Relaxed structures from a DFT study of the 90° Shockley partial in AlSb (F-43m)

They can include metastable forms and reference structures, such as a clean host or a free molecule. Learned potentials proposed many of the starting structures, and made any amorphous part.

A clean dipole's atoms and cell (144 Al and 144 Sb atoms), relaxed in r2SCAN:
288
Lattice="21.2654 -21.4638 -0.1319 24.0057 21.4638 -0.2164 0 0 8.7394" pbc="T T T"
Sb 43.087 -0.438 -0.33
Sb 40.193 3.158 -0.307
Sb 35.014 6.722 -0.257
Al 37.536 7.663 -0.288
Al 28.607 -13.838 -0.158
Sb 28.57 -11.18 -0.197
Al 33.575 -6.83 -0.204
Al 35.088 4.038 -0.243
Al 29.864 7.596 -0.197
Sb 29.916 10.291 -0.211
Al 32.451 11.232 -0.244
Sb 24.803 13.857 -0.199
Al 27.326 14.749 -0.203
Sb 27.224 17.427 -0.189
Al 22.147 18.348 -0.191
Sb 23.746 -18.347 -0.089
Al 18.717 -17.416 -0.098
Sb 26.126 -14.772 -0.137
Sb 18.597 -14.741 -0.111
Al 21.12 -13.864 -0.127
Sb 13.503 -11.106 -0.071
Sb 33.554 -4.178 -0.12
Sb 32.548 3.106 -0.121
Sb 14.823 10.29 -0.128
Sb 8.462 -7.523 -0.018
Al 10.993 -6.512 -0.037
Sb 11.026 -3.784 0.005
Al 5.738 -3.113 0.028
Sb 9.836 3.221 0.037
Al 4.972 4.019 0.041
Al 2.833 0.447 0.115
Sb 5.371 -0.452 0.212
Al 33.247 0.516 0.185
Al 10.411 0.638 0.587
Al 12.875 0.658 1.474
Sb 25.536 -0.456 1.825
Sb 17.904 -0.438 1.801
Sb 39.432 -0.445 1.847
Al 28.128 0.463 1.791
Al 36.927 0.465 1.771
Sb 32.327 -11.167 1.926
Al 37.304 -6.766 1.885
Al 29.868 -6.744 1.946
Sb 29.938 -4.067 1.942
Sb 37.223 -4.104 1.874
Sb 22.535 -4.026 1.936
Al 17.512 -3.095 1.94
Al 25.062 -3.116 1.929
Al 39.678 -3.128 1.878
Al 20.448 0.463 1.864
Al 44.312 0.464 1.876
Sb 20.846 3.125 1.933
Sb 28.503 3.116 1.901
Sb 36.394 3.11 1.927
Al 23.38 4.039 1.936
Al 15.939 4.071 1.946
Al 38.919 4.066 1.896
Al 33.693 7.593 1.931
Sb 33.712 10.3 1.938
Al 24.886 -13.872 2.044
Sb 24.842 -11.197 2.007
Al 19.834 -10.273 2.026
Al 27.342 -10.292 1.988
Sb 34.812 -7.655 1.984
Sb 19.871 -7.594 1.988
Sb 27.361 -7.622 1.963
Al 22.398 -6.707 1.971
Al 14.818 -6.628 2.01
Sb 14.921 -3.945 1.956
Sb 13.446 3.241 1.982
Al 31.111 3.954 2.015
Sb 16.036 6.735 2.001
Sb 23.517 6.715 1.962
Sb 31.149 6.657 1.976
Al 18.534 7.618 1.978
Al 26.051 7.603 1.961
Al 11.07 7.653 2.04
Sb 18.563 10.288 2.007
Sb 26.102 10.285 1.974
Al 21.063 11.19 1.986
Al 28.635 11.179 1.978
Sb 21.024 13.867 1.998
Sb 28.621 13.866 1.981
Al 23.532 14.758 1.987
Sb 23.414 17.435 1.994
Al 25.923 18.329 1.998
Sb 19.988 -18.324 2.086
Al 22.498 -17.435 2.088
Sb 22.379 -14.761 2.059
Sb 14.803 -14.717 2.11
Al 17.338 -13.83 2.078
Sb 17.302 -11.15 2.052
Al 12.226 -10.19 2.122
Sb 12.251 -7.478 2.134
Al 32.459 -3.261 2.116
Al 13.57 11.151 2.062
Al 7.142 -6.66 2.175
Sb 7.082 -3.978 2.199
Al 9.604 -2.972 2.232
Sb 6.198 3.114 2.233
Al 8.643 4.106 2.215
Sb 8.581 6.761 2.158
Sb 1.585 -0.461 2.279
Al 6.612 0.453 2.414
Sb 33.006 -0.652 2.634
Sb 9.155 -0.363 2.712
Sb 14.115 -0.349 3.731
Sb 35.651 -0.641 3.834
Sb 21.705 -0.452 4.029
Sb 29.106 -0.494 4.049
Al 16.678 0.461 3.97
Al 24.26 0.466 4.01
Al 40.59 0.497 4.05
Al 31.075 -10.333 4.111
Sb 31.07 -7.689 4.111
Al 26.134 -6.724 4.142
Sb 18.758 -4.012 4.126
Sb 26.241 -4.045 4.118
Al 36.003 -3.285 4.082
Al 28.75 -3.169 4.124
Al 21.309 -3.115 4.114
Al 13.677 -2.974 4.139
Sb 43.118 -0.441 4.078
Sb 17.105 3.122 4.124
Sb 24.649 3.127 4.105
Sb 40.222 3.167 4.068
Al 34.989 3.916 4.111
Al 19.617 4.023 4.121
Al 27.225 4.002 4.113
Sb 34.953 6.634 4.106
Sb 27.328 6.689 4.135
Al 22.265 7.611 4.149
Al 37.492 7.615 4.08
Al 32.449 11.235 4.128
Sb 26.123 -14.776 4.231
Al 21.131 -13.854 4.242
Al 28.605 -13.846 4.208
Sb 21.085 -11.179 4.21
Sb 28.568 -11.19 4.17
Al 16.03 -10.25 4.237
Al 23.602 -10.296 4.189
Sb 16.071 -7.563 4.196
Sb 23.626 -7.619 4.156
Al 33.565 -6.838 4.197
Al 18.621 -6.69 4.17
Sb 32.34 3.044 4.248
Al 12.279 4.185 4.194
Sb 19.755 6.702 4.158
Sb 12.307 6.825 4.216
Al 14.818 7.637 4.193
Al 29.883 7.567 4.172
Sb 14.824 10.291 4.233
Sb 22.312 10.289 4.168
Sb 29.922 10.271 4.159
Al 17.32 11.182 4.196
Al 24.831 11.182 4.159
Sb 17.281 13.85 4.211
Sb 24.802 13.862 4.169
Al 19.773 14.759 4.19
Al 27.325 14.754 4.166
Sb 19.661 17.434 4.194
Sb 27.223 17.431 4.178
Al 22.15 18.344 4.185
Sb 23.74 -18.35 4.278
Al 18.737 -17.406 4.274
Sb 18.611 -14.732 4.259
Sb 13.483 -11.141 4.298
Al 10.992 -6.511 4.334
Sb 33.539 -4.187 4.328
Sb 8.461 -7.522 4.354
Sb 11.025 -3.784 4.377
Al 5.738 -3.112 4.396
Sb 9.837 3.223 4.408
Al 4.968 4.015 4.409
Al 2.824 0.444 4.473
Sb 5.367 -0.451 4.574
Al 31.558 0.47 4.57
Al 10.407 0.64 4.962
Al 12.869 0.658 5.848
Al 36.679 0.478 6.133
Al 39.673 -3.111 6.24
Sb 25.356 -0.455 6.247
Sb 17.932 -0.439 6.164
Sb 39.262 -0.439 6.162
Al 20.49 0.458 6.222
Al 27.863 0.469 6.18
Al 38.916 4.063 6.246
Sb 32.319 -11.152 6.302
Sb 27.316 -7.676 6.327
Al 29.83 -6.879 6.3
Al 37.301 -6.752 6.276
Al 22.395 -6.711 6.339
Sb 29.837 -4.245 6.284
Sb 37.227 -4.082 6.292
Sb 22.522 -4.033 6.305
Sb 14.925 -3.945 6.324
Al 17.518 -3.093 6.308
Al 25.045 -3.127 6.298
Al 44.354 0.47 6.257
Sb 20.853 3.122 6.297
Sb 28.469 3.096 6.325
Sb 36.372 3.139 6.273
Al 23.388 4.029 6.293
Al 15.938 4.077 6.317
Sb 23.52 6.708 6.325
Al 18.533 7.617 6.346
Al 26.053 7.599 6.319
Al 33.691 7.581 6.303
Sb 26.102 10.282 6.337
Sb 33.711 10.292 6.304
Al 28.634 11.179 6.34
Sb 28.62 13.867 6.346
Sb 22.374 -14.767 6.431
Al 24.88 -13.886 6.414
Al 17.334 -13.834 6.441
Sb 17.301 -11.153 6.42
Sb 24.823 -11.217 6.377
Al 19.834 -10.276 6.393
Al 27.321 -10.331 6.354
Sb 34.828 -7.686 6.353
Sb 19.868 -7.598 6.357
Al 14.818 -6.628 6.379
Sb 13.447 3.239 6.353
Al 31.094 3.944 6.434
Sb 31.142 6.648 6.381
Sb 16.033 6.741 6.372
Al 11.065 7.665 6.413
Sb 18.564 10.286 6.371
Al 13.575 11.128 6.431
Al 21.064 11.189 6.358
Sb 21.027 13.864 6.37
Al 23.535 14.756 6.358
Sb 23.418 17.431 6.366
Al 25.928 18.326 6.37
Sb 19.991 -18.324 6.462
Al 22.499 -17.438 6.461
Sb 14.798 -14.719 6.474
Al 12.225 -10.193 6.489
Sb 12.251 -7.48 6.502
Al 7.14 -6.659 6.545
Al 32.258 -3.289 6.509
Sb 8.579 6.765 6.529
Sb 7.079 -3.977 6.569
Al 9.602 -2.973 6.602
Sb 6.197 3.115 6.602
Al 8.642 4.109 6.585
Sb 1.612 -0.462 6.657
Al 6.603 0.453 6.783
Sb 31.77 -0.668 7.054
Sb 9.148 -0.364 7.081
Sb 14.122 -0.349 8.095
Sb 29.116 -0.665 8.231
Al 16.688 0.46 8.328
Sb 35.676 -0.489 8.373
Sb 21.677 -0.449 8.435
Al 24.211 0.481 8.449
Al 40.537 0.484 8.357
Al 31.074 -10.313 8.497
Sb 31.069 -7.663 8.504
Sb 23.608 -7.639 8.528
Al 26.117 -6.765 8.514
Al 18.627 -6.683 8.54
Sb 26.193 -4.1 8.489
Sb 18.76 -4.007 8.498
Al 28.703 -3.293 8.458
Al 35.969 -3.172 8.457
Al 21.311 -3.114 8.49
Al 13.679 -2.974 8.506
Sb 17.11 3.122 8.49
Sb 24.623 3.139 8.488
Al 19.623 4.023 8.488
Al 27.185 4.032 8.486
Sb 19.756 6.703 8.526
Sb 27.313 6.711 8.51
Al 22.27 7.605 8.515
Sb 22.314 10.285 8.538
Al 24.833 11.176 8.528
Sb 21.075 -11.189 8.581
Al 23.591 -10.312 8.561
Al 16.046 -10.232 8.606
Sb 16.079 -7.549 8.566
Al 12.278 4.182 8.561
Sb 12.307 6.821 8.581
Al 14.817 7.636 8.568
Al 17.323 11.166 8.562
Sb 17.292 13.828 8.575
Al 19.772 14.764 8.555
Sb 19.658 17.442 8.556

A clean dipole's atoms and cell (144 Al and 144 Sb atoms), relaxed in r2SCAN:
288
Lattice="21.3821 -21.4632 -0.0043 23.9216 21.4632 -0.0045 0 0 8.7394" pbc="T T T"
Al 28.672 -13.836 0.041
Sb 28.637 -11.176 0.013
Sb 13.577 -11.14 0.004
Al 31.146 -10.324 0.008
Sb 31.138 -7.673 0.011
Al 11.065 -6.586 -0.002
Al 12.214 4.044 0.023
Al 35.084 4.03 0.004
Sb 12.244 6.712 0.01
Al 14.748 7.585 0.011
Al 29.849 7.607 0.031
Sb 14.772 10.248 0.032
Sb 29.891 10.305 0.003
Al 33.644 -6.844 0.062
Sb 33.612 -4.19 0.138
Sb 32.546 3.098 0.122
Sb 9.721 3.175 0.095
Al 33.276 0.512 0.44
Al 8.995 0.66 0.741
Al 6.637 0.673 1.827
Al 28.166 0.467 2.03
Al 36.958 0.456 2.014
Sb 20.058 -18.325 2.14
Al 22.562 -17.421 2.145
Sb 37.286 -4.117 2.14
Sb 14.973 -3.96 2.138
Sb 7.291 -3.801 2.145
Al 17.562 -3.099 2.145
Al 39.74 -3.138 2.149
Sb 1.556 -0.451 2.131
Sb 39.465 -0.456 2.082
Sb 17.934 -0.437 2.062
Sb 25.577 -0.445 2.069
Al 13.087 0.433 2.116
Al 20.477 0.47 2.099
Al 44.321 0.465 2.113
Sb 28.505 3.124 2.132
Sb 23.363 17.435 2.147
Al 25.87 18.344 2.149
Sb 14.879 -14.742 2.168
Sb 22.442 -14.747 2.16
Al 17.409 -13.846 2.161
Al 24.943 -13.844 2.17
Sb 17.374 -11.167 2.165
Sb 24.902 -11.171 2.171
Sb 32.404 -11.181 2.179
Al 19.9 -10.275 2.165
Al 27.409 -10.282 2.192
Al 12.296 -10.214 2.186
Sb 19.94 -7.597 2.163
Sb 27.426 -7.613 2.181
Sb 12.313 -7.506 2.205
Al 29.938 -6.753 2.192
Al 37.375 -6.779 2.165
Al 22.46 -6.69 2.164
Al 14.878 -6.648 2.153
Al 7.261 -6.533 2.163
Sb 29.997 -4.073 2.184
Sb 22.597 -4.012 2.155
Al 25.121 -3.106 2.157
Sb 13.361 3.12 2.222
Sb 20.845 3.135 2.155
Sb 36.39 3.097 2.174
Sb 6.051 3.261 2.167
Al 15.864 4.01 2.175
Al 38.916 4.044 2.153
Al 23.38 4.054 2.157
Sb 15.979 6.683 2.187
Sb 23.507 6.733 2.168
Sb 31.135 6.661 2.205
Sb 8.53 6.777 2.244
Al 11.027 7.637 2.18
Al 18.482 7.59 2.172
Al 26.043 7.63 2.174
Al 33.68 7.59 2.175
Sb 18.517 10.265 2.182
Sb 26.098 10.319 2.173
Sb 33.69 10.298 2.175
Al 13.528 11.137 2.214
Al 21.02 11.18 2.169
Al 28.635 11.234 2.189
Sb 20.98 13.858 2.166
Sb 28.646 13.94 2.171
Al 23.489 14.759 2.161
Sb 34.883 -7.668 2.253
Al 9.974 -2.991 2.271
Al 31.11 3.959 2.253
Al 8.546 4.122 2.263
Al 32.517 -3.273 2.375
Sb 10.584 -0.395 2.59
Sb 33.053 -0.66 2.892
Sb 35.7 -0.656 4.086
Sb 5.511 -0.359 4.105
Al 2.91 0.468 4.246
Al 24.279 0.475 4.247
Sb 23.795 -18.339 4.33
Al 18.807 -17.41 4.327
Sb 18.679 -14.737 4.342
Al 21.194 -13.847 4.345
Sb 21.151 -11.172 4.349
Al 16.099 -10.269 4.345
Al 23.66 -10.269 4.349
Sb 16.139 -7.58 4.335
Sb 23.688 -7.596 4.347
Al 18.683 -6.694 4.34
Sb 18.818 -4.013 4.324
Sb 26.299 -4.037 4.346
Al 36.065 -3.299 4.347
Al 21.362 -3.104 4.327
Al 5.826 -3.031 4.291
Sb 29.15 -0.492 4.287
Sb 43.116 -0.454 4.299
Sb 14.358 -0.439 4.278
Sb 21.719 -0.437 4.279
Al 16.852 0.452 4.312
Al 40.597 0.485 4.293
Sb 24.644 3.139 4.33
Sb 40.214 3.152 4.327
Al 19.613 4.035 4.34
Al 27.222 4.011 4.341
Al 37.484 7.588 4.345
Sb 24.785 13.885 4.343
Al 27.31 14.796 4.344
Sb 19.606 17.422 4.342
Sb 27.221 17.478 4.324
Al 22.095 18.338 4.336
Sb 26.172 -14.718 4.369
Al 28.665 -13.825 4.408
Sb 13.557 -11.173 4.359
Sb 28.635 -11.172 4.381
Al 31.154 -10.354 4.368
Sb 31.143 -7.706 4.36
Sb 8.515 -7.507 4.356
Al 26.2 -6.715 4.359
Al 11.07 -6.584 4.428
Al 28.81 -3.169 4.364
Al 13.777 -3.058 4.373
Sb 17.105 3.126 4.352
Al 34.989 3.908 4.359
Al 4.874 4.083 4.383
Al 12.192 4.156 4.388
Sb 34.94 6.627 4.353
Sb 19.733 6.71 4.354
Sb 27.312 6.699 4.351
Sb 12.259 6.798 4.366
Al 14.771 7.613 4.369
Al 22.246 7.623 4.35
Al 29.867 7.576 4.396
Sb 14.78 10.27 4.389
Sb 22.289 10.301 4.353
Sb 29.898 10.284 4.372
Al 17.276 11.166 4.366
Al 24.81 11.203 4.351
Al 32.424 11.244 4.355
Sb 17.235 13.835 4.368
Al 19.727 14.749 4.355
Al 33.636 -6.852 4.465
Sb 11.13 -3.88 4.517
Sb 32.342 3.048 4.488
Sb 9.746 3.179 4.474
Sb 33.6 -4.2 4.587
Al 31.597 0.466 4.817
Al 10.537 0.67 5.122
Al 12.899 0.68 6.21
Sb 39.289 -0.455 6.414
Sb 1.613 -0.445 6.412
Al 27.898 0.471 6.413
Al 36.707 0.468 6.387
Al 44.381 0.469 6.442
Sb 20.055 -18.329 6.509
Al 22.553 -17.429 6.514
Sb 22.436 -14.755 6.528
Sb 14.872 -14.736 6.533
Al 17.405 -13.843 6.525
Al 24.923 -13.826 6.537
Sb 17.369 -11.162 6.53
Sb 24.878 -11.168 6.54
Al 19.898 -10.274 6.531
Sb 27.382 -7.664 6.547
Sb 19.931 -7.595 6.527
Al 29.9 -6.882 6.542
Al 7.176 -6.656 6.535
Al 14.903 -6.68 6.536
Al 22.454 -6.698 6.529
Sb 29.897 -4.248 6.525
Sb 7.082 -3.978 6.518
Sb 15.037 -4.004 6.536
Sb 22.576 -4.02 6.517
Al 17.605 -3.115 6.525
Al 25.099 -3.118 6.522
Al 39.728 -3.123 6.513
Sb 18.002 -0.456 6.519
Sb 25.391 -0.445 6.478
Al 6.46 0.438 6.46
Al 20.541 0.463 6.505
Sb 6.111 3.129 6.542
Sb 20.842 3.131 6.525
Sb 36.37 3.127 6.523
Sb 13.444 3.266 6.543
Al 23.379 4.037 6.518
Al 38.913 4.047 6.506
Al 15.933 4.093 6.537
Sb 23.498 6.716 6.531
Al 18.509 7.622 6.541
Al 26.033 7.607 6.533
Al 33.675 7.58 6.546
Sb 18.534 10.288 6.546
Sb 26.072 10.289 6.536
Sb 33.686 10.294 6.54
Al 21.036 11.194 6.542
Al 28.603 11.188 6.549
Sb 20.997 13.868 6.537
Sb 28.575 13.873 6.537
Al 23.507 14.767 6.531
Sb 23.392 17.442 6.517
Al 25.907 18.35 6.516
Sb 32.395 -11.191 6.567
Al 12.304 -10.252 6.554
Al 27.388 -10.317 6.563
Sb 34.896 -7.709 6.624
Sb 12.347 -7.558 6.576
Al 37.368 -6.771 6.559
Sb 37.284 -4.1 6.561
Al 9.601 -3.02 6.649
Sb 28.47 3.104 6.554
Al 8.556 4.111 6.638
Sb 16.006 6.749 6.555
Sb 31.127 6.654 6.611
Sb 8.519 6.766 6.599
Al 11.023 7.617 6.571
Al 13.53 11.102 6.587
Al 31.094 3.947 6.672
Al 32.318 -3.295 6.765
Sb 8.953 -0.422 6.967
Sb 31.812 -0.674 7.301
Sb 29.155 -0.663 8.467
Sb 14.029 -0.356 8.492
Sb 35.703 -0.502 8.624
Sb 5.184 -0.437 8.614
Sb 43.141 -0.439 8.624
Al 16.639 0.459 8.625
Al 40.581 0.472 8.595
Sb 23.79 -18.329 8.696
Al 18.791 -17.423 8.696
Sb 18.668 -14.748 8.71
Sb 26.17 -14.711 8.711
Al 21.185 -13.858 8.713
Sb 21.139 -11.182 8.718
Al 16.117 -10.258 8.722
Al 23.649 -10.285 8.729
Sb 16.156 -7.579 8.725
Sb 23.668 -7.615 8.72
Sb 8.514 -7.513 8.721
Al 26.181 -6.753 8.731
Al 18.697 -6.694 8.718
Sb 26.249 -4.088 8.715
Sb 18.832 -4.019 8.717
Sb 11.12 -3.879 8.735
Al 28.762 -3.294 8.698
Al 36.025 -3.184 8.723
Al 5.788 -3.055 8.719
Al 21.374 -3.109 8.71
Al 13.734 -3.026 8.668
Sb 21.743 -0.446 8.695
Al 2.697 0.457 8.655
Al 24.265 0.491 8.69
Sb 17.078 3.117 8.719
Sb 40.19 3.14 8.69
Sb 24.626 3.153 8.712
Al 19.601 4.021 8.714
Al 27.187 4.043 8.714
Al 4.878 4.092 8.696
Sb 19.727 6.7 8.725
Sb 27.299 6.724 8.727
Sb 34.998 6.714 8.727
Al 22.243 7.609 8.721
Al 37.527 7.635 8.724
Sb 22.285 10.287 8.726
Al 17.273 11.141 8.734
Al 24.806 11.186 8.725
Al 32.425 11.239 8.73
Sb 17.246 13.807 8.732
Sb 24.773 13.865 8.721
Al 19.727 14.754 8.718
Al 27.296 14.769 8.729
Sb 19.609 17.433 8.701
Sb 27.195 17.444 8.72
Al 22.1 18.347 8.692
